Relaxed structures from a DFT study of O at the Σ5 (210)[001] symmetric tilt grain boundary in bcc Mo

They can include metastable forms and reference structures, such as a clean host or a free molecule. Learned potentials proposed many of the starting structures, and made any amorphous part.

A periodic cell (Mo146O), relaxed in r2SCAN with the first 21 atoms held:
147
Lattice="12.6031 0 0 0 7.0453 0 0 0 26.1918" pbc="T T T"
Mo 9.452 1.679 0
Mo 4.401 1.765 0.131
Mo 6.965 1.769 0.29
Mo 2.405 4.184 1.033
Mo 5.536 4.225 1.046
Mo 8.645 4.182 1.039
Mo 11.814 4.15 1.012
Mo 0.781 6.439 1.406
Mo 10.29 6.401 1.434
Mo 7.126 6.347 1.508
Mo 3.927 6.376 1.476
Mo 11.779 6.347 24.684
Mo 2.375 6.376 24.716
Mo 5.52 6.439 24.786
Mo 8.614 6.401 24.758
Mo 0.765 4.225 25.146
Mo 3.897 4.184 25.158
Mo 7.091 4.15 25.18
Mo 10.26 4.182 25.152
Mo 11.94 1.769 25.902
Mo 1.901 1.765 26.061
Mo 11.824 1.417 2.274
Mo 2.438 1.405 2.368
Mo 5.54 1.384 2.483
Mo 8.669 1.389 2.45
Mo 0.822 3.523 3.022
Mo 10.25 3.523 3.036
Mo 3.986 3.534 3.069
Mo 7.104 3.527 3.089
Mo 2.394 5.662 3.698
Mo 5.545 5.653 3.744
Mo 8.694 5.65 3.72
Mo 11.85 5.665 3.654
Mo 0.82 0.694 4.396
Mo 3.965 0.696 4.448
Mo 10.281 0.687 4.415
Mo 7.119 0.694 4.466
Mo 2.398 2.828 5.132
Mo 11.85 2.826 5.099
Mo 5.546 2.834 5.196
Mo 8.696 2.825 5.165
Mo 0.831 4.933 5.799
Mo 3.977 4.939 5.846
Mo 10.277 4.931 5.805
Mo 7.122 4.938 5.859
Mo 2.405 7.042 6.532
Mo 11.858 7.041 6.495
Mo 5.554 7.041 6.587
Mo 8.701 7.037 6.553
Mo 0.83 2.1 7.224
Mo 10.279 2.102 7.227
Mo 3.979 2.112 7.267
Mo 7.128 2.1 7.287
Mo 2.415 4.208 7.914
Mo 8.699 4.195 7.941
Mo 11.87 4.197 7.88
Mo 5.56 4.205 7.989
Mo 10.281 6.316 8.591
Mo 0.828 6.359 8.619
Mo 7.142 6.349 8.696
Mo 3.996 6.351 8.666
Mo 11.853 1.346 9.343
Mo 8.718 1.326 9.419
Mo 2.414 1.386 9.369
Mo 5.561 1.366 9.441
Mo 0.82 3.524 9.991
Mo 10.305 3.601 9.956
Mo 3.97 3.515 10.052
Mo 7.149 3.517 10.073
Mo 2.405 5.643 10.63
Mo 11.876 5.655 10.594
Mo 8.773 5.597 10.719
Mo 5.556 5.609 10.831
O 10.31 1.675 10.875
Mo 0.913 0.656 11.624
Mo 4.018 0.645 11.661
Mo 7.101 0.565 11.709
Mo 11.873 2.682 11.993
Mo 8.73 2.726 12.061
Mo 2.344 2.892 12.05
Mo 5.544 2.9 12.08
Mo 10.133 0.295 12.502
Mo 0.672 5.282 12.811
Mo 10.751 4.911 12.896
Mo 3.138 5.396 13.105
Mo 8.184 5.147 13.206
Mo 5.628 5.296 13.4
Mo 0.767 2.893 14.103
Mo 3.95 2.893 14.129
Mo 7.035 2.823 14.166
Mo 10.126 2.806 14.227
Mo 11.798 0.616 14.537
Mo 2.3 0.66 14.538
Mo 5.428 0.712 14.617
Mo 8.557 0.698 14.655
Mo 0.789 5.631 15.391
Mo 10.129 5.677 15.4
Mo 3.915 5.663 15.566
Mo 7.037 5.673 15.578
Mo 2.338 3.524 16.139
Mo 11.759 3.537 16.122
Mo 5.476 3.534 16.203
Mo 8.589 3.536 16.194
Mo 0.75 1.396 16.777
Mo 3.893 1.405 16.825
Mo 10.193 1.392 16.827
Mo 7.032 1.407 16.879
Mo 2.311 6.362 17.528
Mo 8.631 6.358 17.547
Mo 11.769 6.359 17.489
Mo 5.47 6.362 17.581
Mo 0.749 4.226 18.212
Mo 10.203 4.232 18.235
Mo 3.895 4.223 18.277
Mo 7.046 4.23 18.31
Mo 2.321 2.119 18.924
Mo 11.78 2.12 18.914
Mo 5.473 2.116 18.973
Mo 8.624 2.116 18.959
Mo 0.748 0.006 19.612
Mo 10.201 0.006 19.637
Mo 3.897 0.009 19.666
Mo 7.054 0.007 19.699
Mo 11.78 4.951 20.329
Mo 2.325 4.948 20.351
Mo 5.479 4.943 20.393
Mo 8.632 4.944 20.374
Mo 0.753 2.841 20.998
Mo 10.207 2.84 21.025
Mo 3.901 2.841 21.062
Mo 7.052 2.837 21.093
Mo 2.336 0.702 21.746
Mo 11.784 0.7 21.728
Mo 5.483 0.699 21.796
Mo 8.626 0.697 21.774
Mo 0.759 5.659 22.452
Mo 3.909 5.669 22.501
Mo 7.059 5.673 22.537
Mo 10.212 5.661 22.474
Mo 2.318 3.538 23.125
Mo 11.804 3.532 23.103
Mo 5.482 3.53 23.168
Mo 8.657 3.531 23.152
Mo 0.76 1.388 23.712
Mo 10.233 1.398 23.741
Mo 3.862 1.41 23.825
Mo 7.074 1.423 23.921

A periodic cell (Mo146O), relaxed in r2SCAN with the first 21 atoms held:
147
Lattice="12.6031 0 0 0 7.0453 0 0 0 26.1918" pbc="T T T"
Mo 9.452 1.679 0
Mo 4.401 1.765 0.131
Mo 6.965 1.769 0.29
Mo 2.405 4.184 1.033
Mo 5.536 4.225 1.046
Mo 8.645 4.182 1.039
Mo 11.814 4.15 1.012
Mo 0.781 6.439 1.406
Mo 10.29 6.401 1.434
Mo 7.126 6.347 1.508
Mo 3.927 6.376 1.476
Mo 11.779 6.347 24.684
Mo 2.375 6.376 24.716
Mo 5.52 6.439 24.786
Mo 8.614 6.401 24.758
Mo 0.765 4.225 25.146
Mo 3.897 4.184 25.158
Mo 7.091 4.15 25.18
Mo 10.26 4.182 25.152
Mo 11.94 1.769 25.902
Mo 1.901 1.765 26.061
Mo 11.817 1.417 2.271
Mo 2.426 1.405 2.365
Mo 8.659 1.391 2.446
Mo 5.527 1.385 2.479
Mo 0.811 3.523 3.021
Mo 10.239 3.523 3.034
Mo 3.971 3.532 3.068
Mo 7.089 3.525 3.084
Mo 2.376 5.662 3.695
Mo 5.523 5.653 3.738
Mo 8.675 5.652 3.714
Mo 11.831 5.663 3.653
Mo 0.795 0.691 4.395
Mo 3.941 0.692 4.444
Mo 10.258 0.686 4.412
Mo 7.096 0.691 4.46
Mo 2.369 2.826 5.132
Mo 11.822 2.826 5.095
Mo 5.516 2.834 5.19
Mo 8.667 2.828 5.157
Mo 0.794 4.929 5.798
Mo 3.941 4.938 5.844
Mo 10.244 4.932 5.808
Mo 7.09 4.938 5.853
Mo 2.365 7.038 6.53
Mo 8.664 7.043 6.542
Mo 11.819 7.041 6.489
Mo 5.512 7.042 6.576
Mo 0.785 2.1 7.218
Mo 10.24 2.102 7.227
Mo 3.938 2.107 7.262
Mo 7.086 2.107 7.271
Mo 2.362 4.207 7.924
Mo 8.662 4.208 7.928
Mo 11.811 4.208 7.873
Mo 5.515 4.211 7.976
Mo 0.778 6.338 8.611
Mo 10.226 6.345 8.62
Mo 3.938 6.338 8.674
Mo 7.079 6.344 8.677
Mo 2.352 1.373 9.35
Mo 11.792 1.385 9.311
Mo 5.512 1.365 9.416
Mo 8.654 1.389 9.376
Mo 0.763 3.493 10.006
Mo 10.247 3.505 10.004
Mo 3.918 3.497 10.06
Mo 7.094 3.504 10.054
Mo 11.787 5.642 10.582
Mo 2.292 5.598 10.652
Mo 8.69 5.636 10.663
Mo 5.532 5.592 10.82
Mo 0.651 0.641 11.509
Mo 4.088 0.596 11.621
Mo 10.185 0.678 11.611
Mo 7.063 0.622 11.687
Mo 2.324 2.849 12.024
Mo 11.808 2.816 12.045
Mo 5.522 2.881 12.094
Mo 8.701 2.884 12.065
O 2.344 0.883 12.638
Mo 0.483 5.236 12.873
Mo 10.511 5.289 12.859
Mo 8.02 5.372 13.143
Mo 2.981 5.15 13.166
Mo 5.508 5.301 13.406
Mo 7.089 2.87 14.147
Mo 10.221 2.894 14.125
Mo 0.783 2.921 14.178
Mo 4.01 2.886 14.199
Mo 11.8 0.614 14.527
Mo 8.714 0.673 14.551
Mo 2.361 0.661 14.7
Mo 5.573 0.718 14.65
Mo 10.217 5.646 15.416
Mo 0.863 5.672 15.417
Mo 3.973 5.698 15.577
Mo 7.103 5.676 15.575
Mo 11.825 3.54 16.131
Mo 2.395 3.54 16.177
Mo 5.528 3.543 16.205
Mo 8.659 3.53 16.166
Mo 0.802 1.4 16.799
Mo 10.251 1.397 16.794
Mo 3.948 1.414 16.863
Mo 7.104 1.412 16.85
Mo 8.684 6.365 17.545
Mo 11.823 6.365 17.509
Mo 2.366 6.36 17.566
Mo 5.527 6.368 17.584
Mo 0.793 4.231 18.231
Mo 10.245 4.231 18.234
Mo 3.951 4.233 18.297
Mo 7.103 4.231 18.302
Mo 2.366 2.123 18.946
Mo 8.668 2.119 18.947
Mo 11.81 2.127 18.919
Mo 5.524 2.121 18.976
Mo 0.786 0.014 19.625
Mo 10.239 0.013 19.63
Mo 3.943 0.015 19.682
Mo 7.096 0.014 19.69
Mo 11.813 4.953 20.337
Mo 2.365 4.949 20.369
Mo 5.52 4.946 20.396
Mo 8.668 4.947 20.369
Mo 0.781 2.844 21.009
Mo 10.235 2.842 21.02
Mo 3.937 2.842 21.071
Mo 7.088 2.84 21.088
Mo 11.807 0.702 21.732
Mo 2.363 0.702 21.757
Mo 5.513 0.701 21.8
Mo 8.652 0.699 21.771
Mo 0.781 5.661 22.457
Mo 3.935 5.669 22.507
Mo 7.083 5.674 22.533
Mo 10.232 5.662 22.471
Mo 2.333 3.537 23.132
Mo 8.672 3.534 23.149
Mo 11.819 3.534 23.105
Mo 5.498 3.529 23.17
Mo 0.772 1.389 23.715
Mo 10.248 1.399 23.74
Mo 3.876 1.41 23.829
Mo 7.091 1.425 23.918

A periodic cell (Mo146O), relaxed in r2SCAN with the first 21 atoms held:
147
Lattice="12.6031 0 0 0 7.0453 0 0 0 26.1918" pbc="T T T"
Mo 9.452 1.679 0
Mo 4.401 1.765 0.131
Mo 6.965 1.769 0.29
Mo 2.405 4.184 1.033
Mo 5.536 4.225 1.046
Mo 8.645 4.182 1.039
Mo 11.814 4.15 1.012
Mo 0.781 6.439 1.406
Mo 10.29 6.401 1.434
Mo 7.126 6.347 1.508
Mo 3.927 6.376 1.476
Mo 11.779 6.347 24.684
Mo 2.375 6.376 24.716
Mo 5.52 6.439 24.786
Mo 8.614 6.401 24.758
Mo 0.765 4.225 25.146
Mo 3.897 4.184 25.158
Mo 7.091 4.15 25.18
Mo 10.26 4.182 25.152
Mo 11.94 1.769 25.902
Mo 1.901 1.765 26.061
Mo 11.816 1.418 2.276
Mo 2.427 1.404 2.364
Mo 8.662 1.39 2.448
Mo 5.532 1.383 2.478
Mo 0.811 3.524 3.022
Mo 10.242 3.523 3.036
Mo 3.974 3.53 3.059
Mo 7.095 3.524 3.084
Mo 2.377 5.659 3.693
Mo 5.53 5.651 3.733
Mo 8.682 5.651 3.719
Mo 11.832 5.664 3.663
Mo 0.798 0.692 4.396
Mo 3.946 0.693 4.437
Mo 10.264 0.689 4.419
Mo 7.106 0.689 4.454
Mo 2.375 2.83 5.129
Mo 11.827 2.83 5.108
Mo 5.526 2.833 5.18
Mo 8.68 2.828 5.163
Mo 0.799 4.938 5.806
Mo 3.948 4.939 5.827
Mo 10.256 4.931 5.813
Mo 7.105 4.938 5.851
Mo 2.371 0 6.522
Mo 11.825 -0.001 6.504
Mo 5.522 7.043 6.561
Mo 8.685 7.04 6.552
Mo 0.794 2.101 7.224
Mo 10.255 2.105 7.243
Mo 3.942 2.106 7.251
Mo 7.101 2.097 7.255
Mo 2.369 4.209 7.909
Mo 8.684 4.213 7.947
Mo 11.828 4.21 7.9
Mo 5.518 4.213 7.954
Mo 3.95 6.344 8.645
Mo 10.246 6.343 8.636
Mo 0.794 6.355 8.624
Mo 7.099 6.335 8.665
Mo 11.823 1.389 9.348
Mo 2.368 1.389 9.357
Mo 5.523 1.357 9.398
Mo 8.672 1.355 9.392
Mo 0.791 3.521 9.995
Mo 3.934 3.516 10.03
Mo 7.096 3.487 9.993
Mo 10.255 3.517 10.024
Mo 2.372 5.656 10.624
Mo 11.819 5.657 10.622
Mo 5.493 5.582 10.757
Mo 8.701 5.583 10.758
Mo 0.792 0.705 11.594
Mo 3.95 0.66 11.604
Mo 10.24 0.659 11.595
Mo 7.091 0.797 11.577
Mo 8.702 2.846 12.046
Mo 5.484 2.85 12.046
Mo 11.841 2.855 12.048
Mo 2.341 2.86 12.051
O 7.092 5.898 12.14
Mo 0.786 5.28 12.774
Mo 3.271 5.38 13.071
Mo 10.905 5.37 13.067
Mo 5.709 5.133 13.488
Mo 8.464 5.123 13.486
Mo 7.087 2.794 14.144
Mo 0.784 2.924 14.108
Mo 3.945 2.866 14.142
Mo 10.23 2.86 14.143
Mo 2.316 0.639 14.51
Mo 11.856 0.637 14.506
Mo 5.457 0.716 14.649
Mo 8.711 0.713 14.645
Mo 0.784 5.635 15.37
Mo 3.952 5.659 15.549
Mo 10.214 5.656 15.545
Mo 7.083 5.69 15.613
Mo 2.364 3.528 16.139
Mo 11.8 3.529 16.137
Mo 5.521 3.521 16.199
Mo 8.639 3.52 16.196
Mo 0.78 1.388 16.766
Mo 3.93 1.398 16.825
Mo 10.231 1.396 16.818
Mo 7.079 1.41 16.859
Mo 2.345 6.364 17.527
Mo 11.818 6.363 17.521
Mo 5.498 6.36 17.585
Mo 8.662 6.36 17.58
Mo 0.781 4.226 18.216
Mo 3.929 4.222 18.274
Mo 7.078 4.22 18.311
Mo 10.233 4.222 18.262
Mo 2.351 2.122 18.927
Mo 11.806 2.12 18.922
Mo 5.5 2.113 18.973
Mo 8.651 2.113 18.967
Mo 0.781 0.009 19.613
Mo 10.229 0.009 19.65
Mo 3.925 0.01 19.665
Mo 7.074 0.009 19.701
Mo 11.807 4.95 20.342
Mo 2.352 4.95 20.354
Mo 5.501 4.941 20.395
Mo 8.653 4.943 20.386
Mo 0.775 2.841 21
Mo 10.226 2.839 21.034
Mo 3.922 2.838 21.059
Mo 7.072 2.837 21.096
Mo 2.354 0.703 21.749
Mo 11.803 0.701 21.734
Mo 5.499 0.7 21.797
Mo 8.64 0.697 21.781
Mo 0.776 5.659 22.452
Mo 3.924 5.667 22.497
Mo 7.071 5.671 22.539
Mo 10.225 5.66 22.477
Mo 2.329 3.539 23.126
Mo 11.815 3.531 23.108
Mo 5.491 3.528 23.171
Mo 8.665 3.529 23.157
Mo 0.769 1.388 23.711
Mo 10.243 1.397 23.744
Mo 3.87 1.408 23.825
Mo 7.082 1.423 23.923

A periodic cell (Mo146O), relaxed in r2SCAN with the first 21 atoms held:
147
Lattice="12.6031 0 0 0 7.0453 0 0 0 26.1918" pbc="T T T"
Mo 9.452 1.679 0
Mo 4.401 1.765 0.131
Mo 6.965 1.769 0.29
Mo 2.405 4.184 1.033
Mo 5.536 4.225 1.046
Mo 8.645 4.182 1.039
Mo 11.814 4.15 1.012
Mo 0.781 6.439 1.406
Mo 10.29 6.401 1.434
Mo 7.126 6.347 1.508
Mo 3.927 6.376 1.476
Mo 11.779 6.347 24.684
Mo 2.375 6.376 24.716
Mo 5.52 6.439 24.786
Mo 8.614 6.401 24.758
Mo 0.765 4.225 25.146
Mo 3.897 4.184 25.158
Mo 7.091 4.15 25.18
Mo 10.26 4.182 25.152
Mo 11.94 1.769 25.902
Mo 1.901 1.765 26.061
Mo 11.813 1.427 2.278
Mo 2.425 1.411 2.36
Mo 8.662 1.397 2.45
Mo 5.532 1.394 2.481
Mo 0.808 3.533 3.025
Mo 10.239 3.537 3.047
Mo 3.975 3.539 3.062
Mo 7.096 3.536 3.089
Mo 2.374 5.671 3.688
Mo 5.529 5.663 3.729
Mo 8.682 5.664 3.726
Mo 11.829 5.676 3.658
Mo 0.794 0.703 4.397
Mo 3.945 0.703 4.437
Mo 10.26 0.703 4.426
Mo 7.106 0.704 4.462
Mo 2.371 2.841 5.12
Mo 11.823 2.846 5.113
Mo 8.678 2.843 5.174
Mo 5.527 2.85 5.183
Mo 0.794 4.949 5.804
Mo 3.951 4.953 5.83
Mo 10.252 4.952 5.83
Mo 7.105 4.958 5.861
Mo 2.368 0.014 6.518
Mo 11.822 0.016 6.499
Mo 5.525 0.015 6.551
Mo 8.682 0.012 6.574
Mo 0.789 2.12 7.221
Mo 3.946 2.123 7.245
Mo 7.098 2.126 7.271
Mo 10.251 2.126 7.25
Mo 2.367 4.225 7.892
Mo 11.822 4.241 7.912
Mo 5.522 4.242 7.958
Mo 8.675 4.233 7.97
Mo 0.785 6.37 8.62
Mo 3.95 6.37 8.643
Mo 7.107 6.373 8.702
Mo 10.233 6.372 8.675
Mo 2.363 1.414 9.346
Mo 11.832 1.413 9.33
Mo 5.505 1.409 9.366
Mo 8.67 1.41 9.402
Mo 0.802 3.539 9.996
Mo 3.917 3.535 10.021
Mo 10.261 3.542 10.033
Mo 7.077 3.545 10.054
Mo 2.368 5.677 10.594
Mo 11.84 5.684 10.683
Mo 8.686 5.627 10.787
Mo 5.477 5.672 10.751
Mo 0.787 0.718 11.577
Mo 3.937 0.695 11.617
Mo 6.997 0.679 11.629
Mo 10.306 0.687 11.602
Mo 5.46 2.849 12.042
Mo 11.855 2.843 12.028
Mo 8.672 2.968 12.043
Mo 2.351 2.856 12.054
O 8.649 6.866 12.558
Mo 0.991 5.297 12.825
Mo 3.521 5.33 12.951
Mo 11.174 5.215 13.17
Mo 5.96 5.211 13.266
Mo 8.593 5.065 13.544
Mo 7.1 2.788 14.147
Mo 10.197 2.786 14.142
Mo 0.759 2.894 14.116
Mo 3.959 2.889 14.131
Mo 2.339 0.609 14.503
Mo 11.851 0.627 14.527
Mo 5.454 0.657 14.571
Mo 8.655 0.698 14.66
Mo 0.763 5.628 15.398
Mo 3.976 5.642 15.48
Mo 10.218 5.641 15.561
Mo 7.083 5.655 15.594
Mo 2.357 3.515 16.128
Mo 11.784 3.505 16.143
Mo 5.526 3.5 16.175
Mo 8.646 3.493 16.213
Mo 0.778 1.376 16.767
Mo 3.929 1.383 16.799
Mo 7.08 1.377 16.846
Mo 10.222 1.371 16.823
Mo 2.354 6.347 17.51
Mo 11.82 6.344 17.525
Mo 5.491 6.342 17.561
Mo 8.653 6.335 17.577
Mo 0.783 4.211 18.215
Mo 3.928 4.209 18.252
Mo 7.074 4.199 18.303
Mo 10.231 4.2 18.269
Mo 2.353 2.108 18.915
Mo 11.809 2.102 18.926
Mo 5.494 2.1 18.958
Mo 8.648 2.092 18.971
Mo 0.784 7.042 19.612
Mo 3.925 7.042 19.646
Mo 7.067 7.039 19.692
Mo 10.227 7.037 19.654
Mo 2.354 4.937 20.344
Mo 11.808 4.937 20.342
Mo 5.497 4.929 20.384
Mo 8.649 4.929 20.383
Mo 0.776 2.832 20.998
Mo 3.921 2.828 21.048
Mo 10.225 2.827 21.039
Mo 7.067 2.825 21.092
Mo 2.356 0.693 21.743
Mo 11.802 0.689 21.735
Mo 5.497 0.69 21.791
Mo 8.637 0.684 21.781
Mo 10.225 5.65 22.479
Mo 0.776 5.651 22.45
Mo 3.924 5.661 22.488
Mo 7.068 5.663 22.534
Mo 2.33 3.533 23.123
Mo 11.816 3.522 23.108
Mo 5.49 3.523 23.166
Mo 8.664 3.52 23.157
Mo 0.771 1.383 23.71
Mo 10.243 1.391 23.745
Mo 3.871 1.404 23.822
Mo 7.08 1.418 23.919

A periodic cell (Mo146O), relaxed in r2SCAN with the first 21 atoms held:
147
Lattice="12.6031 0 0 0 7.0453 0 0 0 26.1918" pbc="T T T"
Mo 9.452 1.679 0
Mo 4.401 1.765 0.131
Mo 6.965 1.769 0.29
Mo 2.405 4.184 1.033
Mo 5.536 4.225 1.046
Mo 8.645 4.182 1.039
Mo 11.814 4.15 1.012
Mo 0.781 6.439 1.406
Mo 10.29 6.401 1.434
Mo 7.126 6.347 1.508
Mo 3.927 6.376 1.476
Mo 11.779 6.347 24.684
Mo 2.375 6.376 24.716
Mo 5.52 6.439 24.786
Mo 8.614 6.401 24.758
Mo 0.765 4.225 25.146
Mo 3.897 4.184 25.158
Mo 7.091 4.15 25.18
Mo 10.26 4.182 25.152
Mo 11.94 1.769 25.902
Mo 1.901 1.765 26.061
Mo 11.817 1.417 2.275
Mo 2.43 1.404 2.365
Mo 5.534 1.383 2.482
Mo 8.662 1.389 2.45
Mo 0.813 3.519 3.021
Mo 10.242 3.522 3.039
Mo 3.977 3.529 3.065
Mo 7.096 3.525 3.087
Mo 2.381 5.658 3.691
Mo 5.531 5.651 3.741
Mo 8.683 5.651 3.725
Mo 11.834 5.661 3.658
Mo 0.801 0.686 4.394
Mo 3.949 0.69 4.441
Mo 10.264 0.685 4.419
Mo 7.107 0.69 4.465
Mo 2.378 2.825 5.126
Mo 11.827 2.824 5.101
Mo 5.529 2.831 5.192
Mo 8.679 2.825 5.171
Mo 0.802 4.926 5.799
Mo 3.956 4.935 5.837
Mo 10.254 4.928 5.817
Mo 7.105 4.934 5.861
Mo 2.378 7.036 6.521
Mo 11.825 7.037 6.501
Mo 5.53 7.041 6.578
Mo 8.68 7.039 6.564
Mo 0.799 2.091 7.213
Mo 10.248 2.098 7.243
Mo 3.954 2.101 7.258
Mo 7.102 2.104 7.285
Mo 2.377 4.197 7.908
Mo 11.826 4.198 7.892
Mo 5.531 4.209 7.975
Mo 8.678 4.207 7.955
Mo 0.798 6.333 8.609
Mo 10.239 6.34 8.639
Mo 3.963 6.341 8.658
Mo 7.101 6.345 8.69
Mo 11.829 1.374 9.346
Mo 2.366 1.369 9.359
Mo 5.523 1.375 9.422
Mo 8.676 1.379 9.405
Mo 0.79 3.49 9.973
Mo 3.922 3.501 10.042
Mo 10.271 3.497 10.025
Mo 7.099 3.514 10.07
Mo 2.36 5.64 10.618
Mo 11.829 5.649 10.604
Mo 8.72 5.636 10.731
Mo 5.498 5.627 10.781
Mo 0.792 0.698 11.527
Mo 10.196 0.646 11.63
Mo 3.987 0.631 11.656
Mo 7.082 0.602 11.694
Mo 2.334 2.786 12.047
Mo 11.841 2.782 12.044
Mo 5.492 2.889 12.074
Mo 8.695 2.884 12.066
Mo 0.756 5.064 12.639
Mo 3.339 5.218 13.002
Mo 10.738 5.2 12.951
Mo 5.761 5.298 13.349
Mo 8.296 5.314 13.268
O 0.774 6.865 13.626
Mo 7.08 2.849 14.14
Mo 0.788 2.967 14.147
Mo 3.979 2.844 14.161
Mo 10.185 2.843 14.156
Mo 2.428 0.684 14.581
Mo 5.508 0.712 14.61
Mo 8.656 0.696 14.589
Mo 11.727 0.679 14.568
Mo 0.788 5.624 15.395
Mo 3.958 5.68 15.497
Mo 10.194 5.672 15.458
Mo 7.085 5.675 15.601
Mo 2.372 3.543 16.148
Mo 11.79 3.543 16.139
Mo 5.521 3.536 16.193
Mo 8.633 3.533 16.181
Mo 0.776 1.408 16.783
Mo 10.213 1.407 16.837
Mo 3.942 1.411 16.852
Mo 7.077 1.412 16.853
Mo 2.341 6.373 17.505
Mo 11.816 6.371 17.492
Mo 5.499 6.368 17.57
Mo 8.66 6.367 17.56
Mo 0.778 4.232 18.214
Mo 10.227 4.239 18.245
Mo 3.93 4.24 18.267
Mo 7.077 4.223 18.31
Mo 2.354 2.127 18.931
Mo 11.8 2.125 18.922
Mo 5.499 2.118 18.969
Mo 8.652 2.119 18.959
Mo 0.778 0.013 19.609
Mo 3.927 0.014 19.674
Mo 7.075 0.011 19.691
Mo 10.224 0.011 19.652
Mo 2.351 4.957 20.347
Mo 11.804 4.956 20.332
Mo 5.5 4.946 20.387
Mo 8.653 4.946 20.376
Mo 0.772 2.845 21.002
Mo 10.224 2.845 21.028
Mo 3.921 2.845 21.056
Mo 7.071 2.839 21.093
Mo 2.352 0.706 21.748
Mo 11.801 0.703 21.731
Mo 5.498 0.701 21.792
Mo 8.64 0.699 21.774
Mo 0.774 5.662 22.451
Mo 3.923 5.67 22.502
Mo 7.071 5.674 22.535
Mo 10.223 5.663 22.48
Mo 2.328 3.542 23.122
Mo 11.815 3.535 23.103
Mo 5.49 3.531 23.166
Mo 8.665 3.532 23.152
Mo 0.769 1.389 23.713
Mo 10.242 1.401 23.742
Mo 3.871 1.412 23.823
Mo 7.081 1.425 23.924

A slab (Mo146O), relaxed in r2SCAN with the first 21 atoms held:
147
Lattice="12.6031 0 0 0 7.0453 0 0 0 38.36" pbc="T T F"
Mo 2.376 6.385 17.696
Mo 5.518 6.445 17.735
Mo 8.611 6.407 17.716
Mo 11.773 6.369 17.674
Mo 0.765 4.234 18.107
Mo 3.894 4.19 18.112
Mo 7.087 4.167 18.13
Mo 10.257 4.192 18.113
Mo 11.947 1.785 18.876
Mo 1.913 1.766 19.008
Mo 9.458 1.677 19.153
Mo 4.397 1.759 19.28
Mo 6.964 1.787 19.431
Mo 2.398 4.194 20.187
Mo 5.528 4.236 20.19
Mo 8.638 4.195 20.188
Mo 11.805 4.174 20.171
Mo 0.776 6.447 20.563
Mo 3.915 6.391 20.597
Mo 7.118 6.372 20.633
Mo 10.282 6.41 20.575
Mo 5.481 4.863 6.501
Mo 8.651 4.86 6.497
Mo 0.768 2.692 7.139
Mo 3.972 2.864 7.113
Mo 7.067 2.869 7.06
Mo 10.162 2.867 7.109
Mo 2.329 0.791 7.703
Mo 5.486 0.786 7.721
Mo 8.65 0.785 7.716
Mo 11.809 0.792 7.7
Mo 7.067 5.638 8.32
Mo 3.933 5.656 8.335
Mo 10.203 5.658 8.33
Mo 0.767 5.749 8.42
Mo 2.341 3.552 9.048
Mo 11.796 3.553 9.044
Mo 5.494 3.529 9.12
Mo 8.642 3.529 9.116
Mo 0.768 1.427 9.794
Mo 3.904 1.415 9.778
Mo 7.067 1.397 9.782
Mo 10.232 1.416 9.771
Mo 2.331 6.348 10.46
Mo 5.479 6.349 10.503
Mo 8.656 6.349 10.498
Mo 11.806 6.349 10.455
Mo 0.767 4.239 11.177
Mo 3.912 4.247 11.189
Mo 7.067 4.25 11.216
Mo 10.224 4.248 11.18
Mo 2.347 2.128 11.891
Mo 5.497 2.128 11.915
Mo 8.637 2.127 11.91
Mo 11.792 2.127 11.886
Mo 0.77 0.017 12.575
Mo 3.926 0.02 12.604
Mo 7.066 0.026 12.628
Mo 10.208 0.019 12.59
Mo 2.347 4.963 13.306
Mo 5.496 4.953 13.329
Mo 8.637 4.954 13.322
Mo 11.793 4.963 13.296
Mo 7.067 2.849 14.027
Mo 0.768 2.856 13.961
Mo 3.921 2.854 13.999
Mo 10.214 2.856 13.978
Mo 2.351 0.713 14.714
Mo 5.496 0.71 14.736
Mo 8.633 0.708 14.724
Mo 11.792 0.712 14.699
Mo 0.769 5.675 15.411
Mo 3.923 5.681 15.441
Mo 10.214 5.675 15.427
Mo 7.066 5.685 15.47
Mo 5.485 3.545 16.112
Mo 8.66 3.546 16.103
Mo 2.324 3.554 16.086
Mo 11.808 3.55 16.072
Mo 0.764 1.406 16.667
Mo 10.239 1.411 16.7
Mo 3.874 1.421 16.77
Mo 7.081 1.431 16.866
Mo 11.807 1.433 21.448
Mo 2.417 1.421 21.526
Mo 5.529 1.408 21.634
Mo 8.654 1.413 21.607
Mo 0.802 3.539 22.174
Mo 7.088 3.55 22.227
Mo 10.234 3.55 22.194
Mo 3.967 3.555 22.211
Mo 11.83 5.683 22.837
Mo 2.366 5.679 22.86
Mo 5.521 5.676 22.89
Mo 8.68 5.677 22.88
Mo 0.795 0.71 23.558
Mo 3.939 0.71 23.581
Mo 7.102 0.711 23.605
Mo 10.262 0.707 23.567
Mo 2.37 2.853 24.299
Mo 5.524 2.859 24.342
Mo 8.678 2.855 24.328
Mo 11.827 2.852 24.281
Mo 0.795 4.949 24.953
Mo 3.945 4.962 24.991
Mo 7.101 4.96 24.996
Mo 10.254 4.957 24.98
Mo 2.365 0.026 25.697
Mo 5.522 0.028 25.729
Mo 8.681 0.027 25.722
Mo 11.83 0.026 25.683
Mo 0.796 2.129 26.382
Mo 3.941 2.122 26.393
Mo 7.101 2.127 26.424
Mo 10.257 2.122 26.387
Mo 2.374 4.247 27.101
Mo 11.823 4.245 27.093
Mo 5.523 4.256 27.121
Mo 8.677 4.255 27.114
Mo 0.796 6.34 27.777
Mo 7.1 6.345 27.83
Mo 3.961 6.352 27.823
Mo 10.237 6.35 27.816
Mo 2.377 1.408 28.542
Mo 11.82 1.407 28.537
Mo 5.534 1.43 28.568
Mo 8.666 1.43 28.563
Mo 0.798 3.529 29.183
Mo 3.934 3.545 29.174
Mo 10.264 3.544 29.169
Mo 7.1 3.576 29.231
Mo 2.372 5.649 29.97
Mo 11.826 5.648 29.967
Mo 5.521 5.674 29.963
Mo 8.679 5.673 29.959
Mo 7.099 0.712 30.595
Mo 0.797 0.769 30.578
Mo 3.956 0.82 30.58
Mo 10.241 0.82 30.575
Mo 2.376 2.886 31.269
Mo 5.49 2.893 31.301
Mo 8.708 2.893 31.299
Mo 11.821 2.884 31.265
Mo 0.795 4.798 31.838
Mo 3.925 4.863 31.815
Mo 10.274 4.864 31.811
O 7.101 2.115 32.206
